Relaxed surfaces of FeCo2Sn3 (Pmma)

Miller indices refer to the conventional cell with roughly a = 5.2 Å, b = 4.3 Å, c = 9.3 Å. A slab's termination, or an adsorbate's site, needn't be the most stable one. Unless it was free, the lattice is the bulk crystal's, which may come from another functional.

A (010) slab (8 Co, 4 Fe and 12 Sn atoms, net moment 4.6 μB), relaxed in RPBE with the first 12 atoms held:
24
Lattice="5.2796 0 0 0 9.3726 0 0 0 20.802" pbc="T T F"
Sn 1.32 0.798 5.736
Sn 3.96 8.575 5.736
Sn 1.32 3.887 5.861
Sn 3.96 5.485 5.861
Fe 0 0 8.064
Fe 2.64 0 8.064
Co 1.32 2.346 8.064
Sn 3.96 2.41 8.064
Co 0 4.686 8.064
Co 2.64 4.686 8.064
Sn 1.32 6.963 8.064
Co 3.96 7.026 8.064
Sn 1.32 3.889 10.21
Sn 3.96 5.484 10.21
Sn 1.32 0.802 10.281
Sn 3.96 8.571 10.281
Co 1.32 2.333 12.39
Co 0 4.686 12.383
Co 2.64 4.686 12.383
Co 3.96 7.039 12.39
Fe 0 0 12.515
Fe 2.64 0 12.515
Sn 3.96 2.412 12.881
Sn 1.32 6.96 12.881

A (010) slab (8 Co, 4 Fe and 12 Sn atoms, net moment 4.3 μB), relaxed in RPBE with the first 12 atoms held:
24
Lattice="5.2796 0 0 0 9.3726 0 0 0 20.802" pbc="T T F"
Sn 3.96 2.407 5.425
Sn 1.32 6.965 5.425
Fe 0 0 5.829
Fe 2.64 0 5.829
Co 1.32 2.321 5.917
Co 0 4.686 5.891
Co 2.64 4.686 5.891
Co 3.96 7.052 5.917
Sn 1.32 0.837 8.064
Sn 1.32 3.909 8.064
Sn 3.96 5.464 8.064
Sn 3.96 8.536 8.064
Co 1.32 2.265 10.25
Co 0 4.686 10.201
Co 2.64 4.686 10.201
Co 3.96 7.107 10.25
Fe 0 0 10.295
Fe 2.64 0 10.295
Sn 3.96 2.424 10.317
Sn 1.32 6.948 10.317
Sn 1.32 3.882 12.419
Sn 3.96 5.491 12.419
Sn 1.32 0.792 12.639
Sn 3.96 8.58 12.639

A (010) slab with H added as an adsorbate (16 Co, 8 Fe, 1 H and 24 Sn atoms, net moment 9.4 μB), relaxed in RPBE with the first 24 atoms held:
49
Lattice="-10.5593 0 0 -5.2796 -9.3726 0 0 0 20.802" pbc="T T F"
Sn -14.519 -8.575 5.736
Sn -9.239 -8.575 5.736
Sn -6.6 -0.798 5.736
Sn -1.32 -0.798 5.736
Sn -9.239 -5.485 5.861
Sn -3.96 -5.485 5.861
Sn -11.879 -3.887 5.861
Sn -6.6 -3.887 5.861
Sn -11.879 -6.963 8.064
Co -9.239 -7.026 8.064
Sn -6.6 -6.963 8.064
Co -3.96 -7.026 8.064
Co -10.559 -4.686 8.064
Co -7.919 -4.686 8.064
Co -5.28 -4.686 8.064
Co -2.64 -4.686 8.064
Sn -9.239 -2.41 8.064
Sn -3.96 -2.41 8.064
Co -11.879 -2.346 8.064
Co -6.6 -2.346 8.064
Fe -7.919 0 8.064
Fe -5.28 0 8.064
Fe -2.64 0 8.064
Fe 0 0 8.064
Sn -9.239 -5.484 10.206
Sn -3.96 -5.493 10.217
Sn -11.883 -3.887 10.208
Sn -6.595 -3.887 10.208
Sn -14.519 -8.567 10.266
Sn -9.239 -8.577 10.275
Sn -6.605 -0.796 10.286
Sn -1.314 -0.796 10.286
Co -9.239 -7.046 12.378
Co -10.561 -4.685 12.374
Co -7.917 -4.685 12.374
Co -5.273 -4.685 12.38
Co -2.646 -4.685 12.38
Co -6.602 -2.328 12.389
Co -1.317 -2.328 12.389
Fe -10.555 -9.372 12.513
Fe -7.924 -9.372 12.513
Co -14.519 -7.078 12.451
Fe -10.558 -0.011 12.528
Fe -7.921 -0.011 12.528
Sn -11.858 -6.953 12.848
Sn -6.62 -6.953 12.848
Sn -9.239 -2.433 12.867
Sn -3.96 -2.408 12.874
H -14.519 -8.517 13.42

A (010) slab with H added as an adsorbate (16 Co, 8 Fe, 1 H and 24 Sn atoms, net moment 8.4 μB), relaxed in RPBE with the first 24 atoms held:
49
Lattice="-10.5593 0 0 -5.2796 -9.3726 0 0 0 20.802" pbc="T T F"
Sn -14.519 -8.575 5.736
Sn -9.239 -8.575 5.736
Sn -6.6 -0.798 5.736
Sn -1.32 -0.798 5.736
Sn -9.239 -5.485 5.861
Sn -3.96 -5.485 5.861
Sn -11.879 -3.887 5.861
Sn -6.6 -3.887 5.861
Sn -11.879 -6.963 8.064
Co -9.239 -7.026 8.064
Sn -6.6 -6.963 8.064
Co -3.96 -7.026 8.064
Co -10.559 -4.686 8.064
Co -7.919 -4.686 8.064
Co -5.28 -4.686 8.064
Co -2.64 -4.686 8.064
Sn -9.239 -2.41 8.064
Sn -3.96 -2.41 8.064
Co -11.879 -2.346 8.064
Co -6.6 -2.346 8.064
Fe -7.919 0 8.064
Fe -5.28 0 8.064
Fe -2.64 0 8.064
Fe 0 0 8.064
Sn -9.239 -5.483 10.202
Sn -3.96 -5.48 10.203
Sn -11.884 -3.893 10.219
Sn -6.595 -3.893 10.219
Sn -14.519 -8.559 10.286
Sn -9.239 -8.575 10.273
Sn -6.604 -0.802 10.273
Sn -1.315 -0.802 10.273
Co -14.519 -7.04 12.394
Co -9.239 -7.047 12.374
Co -13.184 -4.688 12.381
Co -10.543 -4.685 12.374
Co -7.935 -4.685 12.374
Co -5.295 -4.688 12.381
Co -6.605 -2.325 12.379
Co -1.315 -2.325 12.379
Fe -10.562 -0.007 12.51
Fe -7.917 -0.007 12.51
Fe -5.281 -0.003 12.503
Fe -2.639 -0.003 12.503
Sn -11.871 -6.961 12.837
Sn -6.608 -6.961 12.837
Sn -3.96 -2.419 12.83
Sn -9.239 -2.41 12.874
H -3.96 -5.473 13.181

A (010) slab with O added as an adsorbate (16 Co, 8 Fe, 1 O and 24 Sn atoms, net moment 7.4 μB), relaxed in RPBE with the first 24 atoms held:
49
Lattice="-10.5593 0 0 -5.2796 -9.3726 0 0 0 20.802" pbc="T T F"
Sn -14.519 -8.575 5.736
Sn -9.239 -8.575 5.736
Sn -6.6 -0.798 5.736
Sn -1.32 -0.798 5.736
Sn -9.239 -5.485 5.861
Sn -3.96 -5.485 5.861
Sn -11.879 -3.887 5.861
Sn -6.6 -3.887 5.861
Sn -11.879 -6.963 8.064
Co -9.239 -7.026 8.064
Sn -6.6 -6.963 8.064
Co -3.96 -7.026 8.064
Co -10.559 -4.686 8.064
Co -7.919 -4.686 8.064
Co -5.28 -4.686 8.064
Co -2.64 -4.686 8.064
Sn -9.239 -2.41 8.064
Sn -3.96 -2.41 8.064
Co -11.879 -2.346 8.064
Co -6.6 -2.346 8.064
Fe -7.919 0 8.064
Fe -5.28 0 8.064
Fe -2.64 0 8.064
Fe 0 0 8.064
Sn -9.25 -5.486 10.203
Sn -3.949 -5.486 10.203
Sn -11.879 -3.87 10.222
Sn -6.6 -3.896 10.191
Sn -14.524 -8.578 10.286
Sn -9.234 -8.578 10.286
Sn -6.6 -0.801 10.277
Sn -1.32 -0.807 10.277
Co -7.921 -4.683 12.333
Co -5.278 -4.683 12.333
Co -14.517 -7.04 12.39
Co -9.241 -7.04 12.39
Co -13.177 -4.725 12.366
Co -10.581 -4.725 12.366
Co -6.6 -2.361 12.351
Co -1.32 -2.274 12.449
Fe -7.932 -0.032 12.517
Fe -5.267 -0.032 12.517
Fe -7.941 -9.308 12.555
Fe -5.258 -9.308 12.555
Sn -6.6 -6.873 12.831
Sn -9.205 -2.47 12.821
Sn -3.994 -2.47 12.821
Sn -11.879 -6.992 12.864
O -1.32 -0.774 13.604

A (010) slab (16 Co, 8 Fe and 24 Sn atoms, net moment 9.6 μB), relaxed in RPBE with the first 24 atoms held:
48
Lattice="-10.5593 0 0 -5.2796 -9.3726 0 0 0 20.802" pbc="T T F"
Sn -14.519 -8.575 5.736
Sn -9.239 -8.575 5.736
Sn -6.6 -0.798 5.736
Sn -1.32 -0.798 5.736
Sn -9.239 -5.485 5.861
Sn -3.96 -5.485 5.861
Sn -11.879 -3.887 5.861
Sn -6.6 -3.887 5.861
Sn -11.879 -6.963 8.064
Co -9.239 -7.026 8.064
Sn -6.6 -6.963 8.064
Co -3.96 -7.026 8.064
Co -10.559 -4.686 8.064
Co -7.919 -4.686 8.064
Co -5.28 -4.686 8.064
Co -2.64 -4.686 8.064
Sn -9.239 -2.41 8.064
Sn -3.96 -2.41 8.064
Co -11.879 -2.346 8.064
Co -6.6 -2.346 8.064
Fe -7.919 0 8.064
Fe -5.28 0 8.064
Fe -2.64 0 8.064
Fe 0 0 8.064
Sn -9.238 -5.484 10.211
Sn -3.961 -5.484 10.211
Sn -11.879 -3.89 10.209
Sn -6.6 -3.887 10.21
Sn -14.521 -8.57 10.279
Sn -9.238 -8.57 10.279
Sn -6.6 -0.799 10.281
Sn -1.32 -0.805 10.279
Co -14.519 -7.04 12.394
Co -9.239 -7.04 12.394
Co -10.557 -4.685 12.387
Co -7.917 -4.685 12.388
Co -5.282 -4.685 12.388
Co -2.642 -4.685 12.387
Co -6.6 -2.331 12.392
Co -1.32 -2.34 12.392
Fe -13.203 -9.369 12.514
Fe -10.556 -9.369 12.514
Fe -10.56 -0.003 12.51
Fe -2.639 -0.003 12.51
Sn -11.879 -6.959 12.88
Sn -6.6 -6.963 12.88
Sn -9.239 -2.41 12.878
Sn -3.96 -2.41 12.878

A (014) slab (24 Co, 12 Fe and 36 Sn atoms), relaxed in r2SCAN:
72
Lattice="5.2049 0 0 0 19.7804 0 0 0 25.1486" pbc="T T F"
Sn 3.904 5.292 6.933
Sn 1.301 15.477 7.087
Sn 3.904 12.71 7.241
Sn 3.904 0.258 7.537
Sn 1.301 2.734 7.504
Sn 1.301 9.993 7.492
Co 1.301 12.673 7.548
Co 3.904 2.841 7.588
Fe 2.647 7.545 7.589
Fe 5.16 7.545 7.589
Co 2.623 17.741 7.657
Co 5.185 17.741 7.657
Sn 3.904 9.334 9.067
Sn 1.301 19.333 9.212
Fe 0.026 11.598 9.411
Fe 2.576 11.598 9.411
Sn 3.904 16.451 9.399
Co 3.904 6.677 9.46
Co 2.626 1.773 9.579
Co 5.181 1.773 9.579
Sn 1.301 6.501 9.611
Co 1.301 16.507 9.68
Sn 1.301 13.93 9.768
Sn 3.904 4.072 9.851
Sn 3.904 13.127 11.175
Sn 1.301 3.3 11.284
Co 3.904 10.522 11.404
Sn 3.904 0.671 11.502
Sn 1.301 10.468 11.515
Co 1.301 0.643 11.646
Co 2.617 5.571 11.625
Co 5.19 5.571 11.625
Fe 2.607 15.454 11.552
Fe 5.201 15.454 11.552
Sn 3.904 7.892 11.842
Sn 1.301 17.798 11.87
Sn 1.301 7.128 13.307
Sn 3.904 17.003 13.279
Co 0.015 9.45 13.524
Co 2.587 9.45 13.524
Co 3.904 14.378 13.502
Sn 3.904 4.552 13.634
Sn 1.301 14.35 13.647
Fe 0.004 19.347 13.596
Fe 2.598 19.347 13.596
Co 1.301 4.499 13.745
Sn 3.904 11.721 13.865
Sn 1.301 1.894 13.974
Sn 1.301 10.949 15.297
Sn 3.904 1.09 15.381
Sn 3.904 8.52 15.538
Co 3.904 18.294 15.468
Co 0.024 13.248 15.569
Co 2.578 13.248 15.569
Fe 2.629 3.423 15.737
Fe 5.179 3.423 15.737
Co 1.301 8.344 15.689
Sn 1.301 18.351 15.749
Sn 3.904 15.469 15.937
Sn 1.301 5.687 16.082
Co 0.02 17.061 17.491
Co 2.582 17.061 17.491
Co 3.904 2.347 17.601
Fe 0.045 7.476 17.56
Fe 2.558 7.476 17.56
Co 1.301 12.18 17.561
Sn 3.904 12.287 17.644
Sn 1.301 14.763 17.611
Sn 3.904 5.027 17.657
Sn 1.301 2.311 17.908
Sn 3.904 19.324 18.061
Sn 1.301 9.728 18.217

A (113) slab (40 Co, 20 Fe and 60 Sn atoms, net moment 0.1 μB), relaxed in r2SCAN with the first 32 atoms held:
120
Lattice="13.596 0 0 -1.6407 13.6455 0 0 0 25.6114" pbc="T T F"
Sn 3.809 2.795 11.623
Sn 10.607 2.795 11.623
Fe 0 6.252 11.673
Fe 6.798 6.252 11.673
Sn 2.989 9.709 11.722
Sn 9.787 9.709 11.722
Co -0.82 13.075 11.673
Co 5.978 13.075 11.673
Sn 0.41 3.856 12.777
Sn 7.208 3.856 12.777
Fe 4.805 5.02 12.806
Fe 11.603 5.02 12.806
Sn 2.403 6.183 12.835
Sn 9.201 6.183 12.835
Co 0.996 8.388 12.759
Co 7.794 8.388 12.759
Sn -0.41 10.697 12.797
Sn 6.388 10.697 12.797
Co 3.985 11.843 12.806
Co 10.783 11.843 12.806
Sn 1.582 12.988 12.815
Sn 8.38 12.988 12.815
Co 1.817 1.651 12.852
Co 8.615 1.651 12.852
Sn 6.622 0.33 13.889
Sn 13.42 0.33 13.889
Fe 2.813 3.788 13.939
Fe 9.611 3.788 13.939
Co 1.993 10.61 13.939
Co 8.791 10.61 13.939
Sn 5.802 7.245 13.989
Sn 12.6 7.245 13.989
Sn 12.369 1.112 7.145
Sn 5.576 1.224 7.13
Fe 1.155 11.4 7.302
Fe 7.942 11.389 7.297
Co 8.931 4.106 7.547
Sn 10.573 11.182 7.835
Sn 3.767 11.215 7.851
Sn 9.254 1.663 8.022
Sn 1.625 8.823 7.973
Sn 8.405 8.823 7.964
Sn 2.47 1.853 8.178
Sn 11.375 4.215 8.199
Sn 4.566 4.264 8.216
Co 9.042 13.231 8.319
Co 2.234 13.292 8.298
Co 0.067 2.98 8.402
Co 6.948 3.056 8.352
Co 2.993 6.619 8.429
Co 9.715 6.612 8.414
Fe -0.717 10.169 8.373
Fe 6.054 10.155 8.373
Sn 0.991 5.18 9.191
Sn 7.639 5.343 9.274
Fe 3.974 8.846 9.37
Fe 10.77 8.828 9.357
Co 11.661 1.845 9.538
Co 4.84 1.919 9.514
Sn 6.966 12.311 9.493
Sn 0.15 12.359 9.462
Sn 11.252 6.351 10.448
Sn -0.333 8.625 10.447
Co 4.981 10.847 10.447
Co 11.798 10.823 10.446
Sn 7.267 1.786 10.534
Sn 4.444 6.377 10.498
Fe 2.003 7.447 10.48
Fe 8.814 7.475 10.499
Sn 6.461 8.645 10.456
Sn 3.602 13.114 10.472
Sn 10.399 13.063 10.478
Co 2.886 0.672 10.609
Co 9.685 0.678 10.587
Sn 0.464 1.756 10.587
Co 12.622 4.128 10.62
Co 5.813 4.146 10.654
Co 3.789 5.896 14.996
Co 10.596 5.88 14.957
Sn 2.354 8.272 15.021
Co -0.037 9.384 15.01
Co 6.763 9.387 15.023
Sn 3.195 1.406 15.117
Sn 10.007 1.382 15.105
Fe 7.621 2.541 15.094
Fe 0.829 2.567 15.101
Sn 11.985 3.672 15.116
Sn 9.146 8.237 15.07
Sn 11.154 10.518 15.086
Sn 4.356 10.569 15.08
Sn 5.18 3.692 15.162
Co 2.951 12.814 15.161
Co 9.763 12.777 15.166
Co 4.751 8.149 16.063
Co 11.574 8.077 16.091
Fe 5.727 1.218 16.236
Fe 12.542 1.218 16.225
Sn 0.975 11.37 16.327
Sn 7.766 11.421 16.308
Sn 8.791 4.657 16.35
Sn 1.836 4.824 16.437
Co -0.153 3.378 17.156
Co 6.71 3.386 17.187
Co 2.756 7.033 17.196
Co 9.469 6.952 17.248
Co -1.112 10.258 17.218
Co 5.682 10.331 17.192
Fe 2.105 13.619 17.21
Fe 8.955 13.636 17.206
Sn 11.845 5.735 17.404
Sn 5.027 5.777 17.432
Sn 0.356 8.123 17.393
Sn 7.162 8.317 17.521
Sn 11.319 12.472 17.549
Sn 8.165 1.238 17.602
Sn 1.347 1.267 17.614
Sn 4.478 12.494 17.576
Co 7.48 5.893 18.067
Sn 10.803 8.792 18.442
Sn 4.014 8.903 18.423

A (016) slab (32 Co, 16 Fe and 48 Sn atoms), relaxed in r2SCAN:
96
Lattice="5.2049 0 0 0 27.8156 0 0 0 26.0241" pbc="T T F"
Sn 3.904 25.247 6.887
Co 1.301 25.132 7.305
Sn 1.301 22.638 7.549
Sn 1.301 4.633 7.771
Sn 3.904 9.248 7.876
Sn 3.904 17.988 7.863
Co 2.609 6.936 8.045
Co 5.198 6.936 8.045
Fe 2.649 20.311 8.139
Fe 5.158 20.311 8.139
Sn 3.904 1.995 8.287
Co 1.301 1.994 8.581
Sn 1.301 27.179 8.776
Sn 1.301 15.639 8.867
Co 3.904 15.779 8.963
Fe 0.018 24.65 9.241
Fe 2.585 24.65 9.241
Sn 3.904 13.283 9.324
Sn 3.904 22.337 9.265
Sn 1.301 8.758 9.389
Co 2.723 10.933 9.607
Co 5.084 10.933 9.607
Sn 3.904 5.894 9.926
Co 3.904 19.784 10.129
Co 1.301 6.034 10.207
Sn 1.301 19.621 10.305
Sn 3.904 26.569 10.539
Fe 0.014 1.081 10.566
Fe 2.589 1.081 10.566
Sn 1.301 3.463 10.644
Sn 1.301 12.707 10.941
Sn 3.904 17.274 10.987
Co 2.607 14.97 11.104
Co 5.201 14.97 11.104
Co 3.904 23.991 11.314
Sn 1.301 23.918 11.461
Sn 3.904 10.135 11.688
Co 1.301 10.122 11.777
Sn 3.904 2.831 12.137
Fe 2.616 5.212 12.185
Fe 5.191 5.212 12.185
Sn 1.301 7.561 12.246
Sn 3.904 21.4 12.232
Co 2.611 19.068 12.439
Co 5.196 19.068 12.439
Sn 1.301 16.752 12.543
Co 3.904 0.293 12.705
Sn 1.301 0.277 12.826
Sn 3.904 14.211 13.192
Co 1.301 14.195 13.313
Sn 3.904 25.552 13.475
Co 0.009 23.236 13.579
Co 2.594 23.236 13.579
Sn 3.904 6.927 13.772
Fe 0.013 9.277 13.833
Fe 2.589 9.277 13.833
Sn 1.301 20.904 13.787
Sn 1.301 11.658 13.881
Co 3.904 4.367 14.242
Sn 1.301 4.354 14.331
Sn 3.904 18.386 14.558
Co 1.301 18.313 14.705
Co 0.004 27.334 14.914
Co 2.598 27.334 14.914
Sn 1.301 25.03 15.032
Sn 3.904 1.782 15.077
Sn 3.904 11.026 15.375
Fe 2.616 13.407 15.452
Fe 5.191 13.407 15.452
Sn 1.301 15.735 15.48
Sn 3.904 22.683 15.714
Co 3.904 8.454 15.811
Co 1.301 22.52 15.89
Sn 1.301 8.595 16.092
Co 0.12 3.556 16.411
Co 2.482 3.556 16.411
Sn 3.904 5.732 16.63
Sn 1.301 1.206 16.694
Fe 2.62 17.654 16.778
Fe 5.187 17.654 16.778
Sn 1.301 19.967 16.754
Co 1.301 26.525 17.056
Sn 3.904 15.125 17.243
Sn 3.904 26.666 17.151
Co 3.904 12.495 17.437
Sn 1.301 12.493 17.731
Fe 0.047 21.993 17.88
Fe 2.556 21.993 17.88
Co 0.007 7.552 17.973
Co 2.595 7.552 17.973
Sn 1.301 5.241 18.142
Sn 3.904 9.855 18.248
Sn 1.301 24.316 18.156
Sn 3.904 19.665 18.47
Co 3.904 17.172 18.713
Sn 1.301 17.057 19.132

A (101) slab (24 Co, 12 Fe and 36 Sn atoms), relaxed in r2SCAN with the first 24 atoms held:
72
Lattice="8.7458 0 0 0 10.602 0 0 0 26.3992" pbc="T T F"
Co 0 1.468 11.708
Co 4.373 1.468 11.708
Sn 0 4.06 11.674
Sn 4.373 4.06 11.674
Fe 0 6.769 11.708
Fe 4.373 6.769 11.708
Sn 0 9.479 11.741
Sn 4.373 9.479 11.741
Sn 2.186 1.511 13.225
Sn 6.559 1.511 13.225
Sn 2.186 6.835 13.238
Sn 6.559 6.835 13.238
Co 0 8.087 13.944
Co 4.373 8.087 13.944
Co 0 0.191 13.975
Co 4.373 0.191 13.975
Co 0 2.896 14.006
Co 4.373 2.896 14.006
Fe 0 5.492 13.975
Fe 4.373 5.492 13.975
Sn 2.186 4.148 14.711
Sn 6.559 4.148 14.711
Sn 2.186 9.473 14.725
Sn 6.559 9.473 14.725
Sn 0 1.528 7.121
Sn 4.373 1.528 7.121
Sn 0 6.654 7.077
Sn 4.373 6.654 7.077
Co 0 4.109 7.325
Co 4.373 4.109 7.325
Fe 0 9.401 7.328
Fe 4.373 9.401 7.328
Sn 2.186 4.148 8.517
Sn 6.559 4.148 8.517
Sn 2.186 9.422 8.587
Sn 6.559 9.422 8.587
Co 0 0.109 9.381
Co 4.373 0.109 9.381
Co 0 2.788 9.442
Co 4.373 2.788 9.442
Fe 0 8.088 9.437
Fe 4.373 8.088 9.437
Co 0 5.504 9.558
Co 4.373 5.504 9.558
Sn 2.186 1.496 10.151
Sn 6.559 1.496 10.151
Sn 2.186 6.747 10.161
Sn 6.559 6.747 10.161
Sn 0 1.516 16.155
Sn 4.373 1.516 16.155
Sn 0 6.949 16.245
Sn 4.373 6.949 16.245
Co 0 9.52 16.243
Co 4.373 9.52 16.243
Fe 0 4.235 16.31
Fe 4.373 4.235 16.31
Sn 2.186 9.617 17.874
Sn 6.559 9.617 17.874
Sn 2.186 4.201 17.957
Sn 6.559 4.201 17.957
Co 0 5.542 18.315
Co 4.373 5.542 18.315
Co 0 0.418 18.405
Co 4.373 0.418 18.405
Co 0 8.253 18.412
Co 4.373 8.253 18.412
Fe 0 2.816 18.489
Fe 4.373 2.816 18.489
Sn 2.186 6.911 19.203
Sn 6.559 6.911 19.203
Sn 2.186 1.543 19.485
Sn 6.559 1.543 19.485

A (214) slab (32 Co, 16 Fe and 48 Sn atoms), relaxed in r2SCAN:
96
Lattice="10.1774 0 0 -4.8537 12.8582 0 0 0 27.0438" pbc="T T F"
Sn 3.655 7.836 7.16
Sn -1.906 12.322 7.214
Co 5.515 6.172 7.302
Sn 6.453 1.481 7.418
Fe 6.297 8.352 7.93
Co 3.922 1.708 8.067
Fe 1.285 8.457 8.085
Sn -1.235 8.869 8.051
Co 8.97 1.657 8.188
Sn 1.355 2.307 8.286
Sn 4.396 4.164 8.42
Sn 7.71 5.968 8.506
Co -2.996 10.57 8.747
Sn 1.928 10.861 8.658
Sn 5.328 12.298 8.796
Co -0.656 4.177 8.863
Co 7.645 0.211 9.51
Fe -0.029 6.739 9.453
Fe 5.108 6.694 9.459
Co 2.552 0.233 9.646
Sn 2.593 7.256 9.975
Sn 5.086 0.724 10.103
Co 0.656 9.042 10.283
Sn 8.145 2.595 10.352
Co 3.157 2.741 10.361
Sn 1.294 4.564 10.437
Sn 5.741 9.174 10.358
Sn -1.178 10.902 10.543
Fe -1.306 5.1 11
Fe 3.808 5.092 11.068
Co -3.713 11.539 11.158
Co 1.392 11.489 11.155
Sn 6.363 5.714 11.526
Sn 3.924 12.083 11.644
Sn 1.757 1.067 11.857
Co 4.424 7.473 11.873
Sn -0.705 7.566 11.948
Co 6.863 1.142 12.054
Sn 5.016 2.983 12.166
Sn 2.565 9.382 12.171
Fe 2.451 3.548 12.675
Co 0.005 9.93 12.718
Co 5.105 9.969 12.73
Fe 7.531 3.582 12.752
Sn -0.094 4.109 13.199
Sn -2.523 10.529 13.284
Co -2.024 5.881 13.445
Sn 0.667 12.31 13.491
Sn 3.091 6.037 13.551
Co -4.395 12.467 13.597
Sn 8.707 1.381 13.843
Sn 6.282 7.819 13.758
Fe 1.082 1.906 14.289
Co -1.346 8.378 14.313
Co 3.754 8.416 14.323
Fe 6.161 1.941 14.366
Sn 3.597 2.507 14.876
Sn 1.193 8.965 14.87
Co 1.749 4.348 14.989
Sn 4.464 10.781 15.094
Sn 6.856 4.422 15.184
Co -0.664 10.874 15.169
Sn -0.165 6.264 15.398
Sn -2.603 12.633 15.516
Co 7.473 6.809 15.885
Co 2.367 6.859 15.888
Fe 4.804 0.398 15.974
Fe 9.919 0.39 16.041
Sn 4.937 7.445 16.499
Sn 7.318 0.926 16.605
Co 5.456 2.75 16.681
Sn 0.468 2.894 16.689
Sn -1.981 9.174 16.684
Co 3.103 9.306 16.76
Sn 3.526 4.766 16.94
Sn 1.165 11.092 17.067
Co 6.061 5.256 17.396
Co 0.968 5.278 17.532
Fe 3.787 11.608 17.589
Fe -1.349 11.656 17.584
Co 9.268 1.312 18.178
Sn -1.57 6.049 18.247
Co 6.755 7.777 18.295
Sn 1.832 7.486 18.386
Sn -3.951 12.381 18.533
Sn 4.216 1.327 18.621
Sn 7.258 3.183 18.756
Co -0.357 3.832 18.853
Co 4.691 3.782 18.975
Sn 4.995 9.48 18.99
Fe 2.474 9.891 18.957
Fe -2.538 9.998 19.111
Sn 2.159 4.009 19.624
Co -1.757 12.178 19.74
Sn 5.662 6.027 19.828
Sn 0.105 10.517 19.882

A (211) slab (40 Co, 20 Fe and 60 Sn atoms), relaxed in r2SCAN:
120
Lattice="10.1774 0 0 2.6619 19.0067 0 0 0 25.5158" pbc="T T F"
Sn 2.548 3.302 7.18
Sn 7.75 5.168 7.464
Co 10.225 4.139 7.587
Co 5.129 4.338 7.579
Sn 9.438 1.797 7.757
Sn 5.548 11.685 7.807
Sn 7.626 8.315 7.972
Sn 3.819 17.671 8.049
Co 4.429 1.866 8.13
Sn 6.325 0.111 8.226
Sn 2.614 9.675 8.177
Co 10.966 11.47 8.197
Fe 10.119 9.098 8.418
Fe 5.085 9.099 8.49
Fe 11.468 18.384 8.491
Fe 6.313 18.526 8.451
Sn 4.509 6.507 8.797
Sn 10.806 15.854 8.856
Co 9.436 6.553 9.005
Co 5.686 16.031 9.074
Sn 2.728 12.877 9.215
Sn 6.41 3.013 9.358
Co 8.923 3.839 9.508
Co 3.854 4.04 9.546
Co 5.24 13.489 9.537
Sn 7.788 14.165 9.454
Sn 1.325 4.803 9.639
Co 10.321 13.532 9.563
Co 4.45 10.894 10.027
Co 8.195 1.268 10.073
Sn 2.996 1.544 10.105
Sn 9.389 11.103 10.07
Sn 1.28 7.731 10.237
Sn 7.698 17.147 10.301
Fe 8.881 8.392 10.489
Fe 3.792 8.473 10.521
Fe 5.111 17.855 10.553
Fe 10.189 17.939 10.581
Sn 6.375 9.25 10.718
Sn 12.784 18.672 10.731
Sn 8.149 5.812 11.051
Co 3.147 6.075 11.143
Sn 4.342 15.306 11.092
Co 9.528 15.532 11.218
Sn 10.096 2.642 11.487
Sn 6.348 12.225 11.457
Co 7.55 3.367 11.687
Co 2.448 3.489 11.683
Co 3.79 12.884 11.702
Co 8.876 12.984 11.696
Sn 11.433 13.699 11.846
Sn 5.016 4.217 11.862
Co 1.735 0.847 12.249
Sn 6.836 0.954 12.242
Co 8.176 10.377 12.212
Sn 3.084 10.499 12.185
Sn 4.985 7.196 12.594
Sn 11.385 16.655 12.643
Fe 2.437 7.944 12.722
Fe 7.526 7.936 12.729
Fe 3.747 17.417 12.783
Fe 8.836 17.408 12.791
Sn 10.065 8.697 12.869
Sn 6.289 18.157 12.919
Sn 1.775 5.392 13.271
Co 6.876 5.499 13.264
Sn 8.189 14.854 13.327
Co 3.097 14.975 13.3
Sn 3.594 2.129 13.651
Sn 10.017 11.653 13.667
Co 6.164 2.857 13.83
Co 1.061 2.979 13.827
Co 2.397 12.368 13.817
Co 7.483 12.469 13.81
Sn 8.692 3.704 14.027
Sn 4.925 13.127 14.055
Co 1.745 9.82 14.295
Co 5.465 0.271 14.37
Sn 6.931 10.046 14.42
Sn 0.462 0.534 14.461
Sn 8.667 6.681 14.781
Sn 4.898 16.102 14.794
Fe 1.084 7.414 14.931
Fe 6.162 7.498 14.96
Fe 7.481 16.88 14.991
Fe 2.393 16.96 15.024
Sn 3.576 8.206 15.212
Sn 9.993 17.621 15.275
Sn 5.615 4.801 15.409
Co 10.594 5.079 15.442
Sn 12.062 14.25 15.442
Co 6.823 14.458 15.486
Sn 7.286 1.543 15.874
Co 4.757 2.306 15.967
Co 9.866 2.507 16.006
Co 11.129 11.82 15.95
Co 6.033 11.863 15.976
Sn 3.485 11.188 16.058
Sn 2.202 3.333 16.156
Sn 8.545 12.474 16.297
Co 5.588 9.322 16.439
Co 12.014 18.799 16.508
Sn 10.644 9.498 16.657
Sn 6.765 18.845 16.714
Fe 9.983 6.965 17.021
Fe 6.188 16.253 17.023
Fe 4.96 6.827 17.062
Fe 11.331 16.255 17.095
Sn 2.287 6.235 17.287
Co 10.485 13.882 17.315
Sn 8.659 15.677 17.335
Co 4.183 4.48 17.384
Sn 7.455 7.682 17.464
Sn 3.647 17.038 17.54
Sn 5.725 13.667 17.705
Sn 9.351 4.547 17.759
Co 3.482 2.007 17.934
Co 8.563 2.205 17.926
Sn 0.861 1.178 18.049
Sn 6.064 3.043 18.334
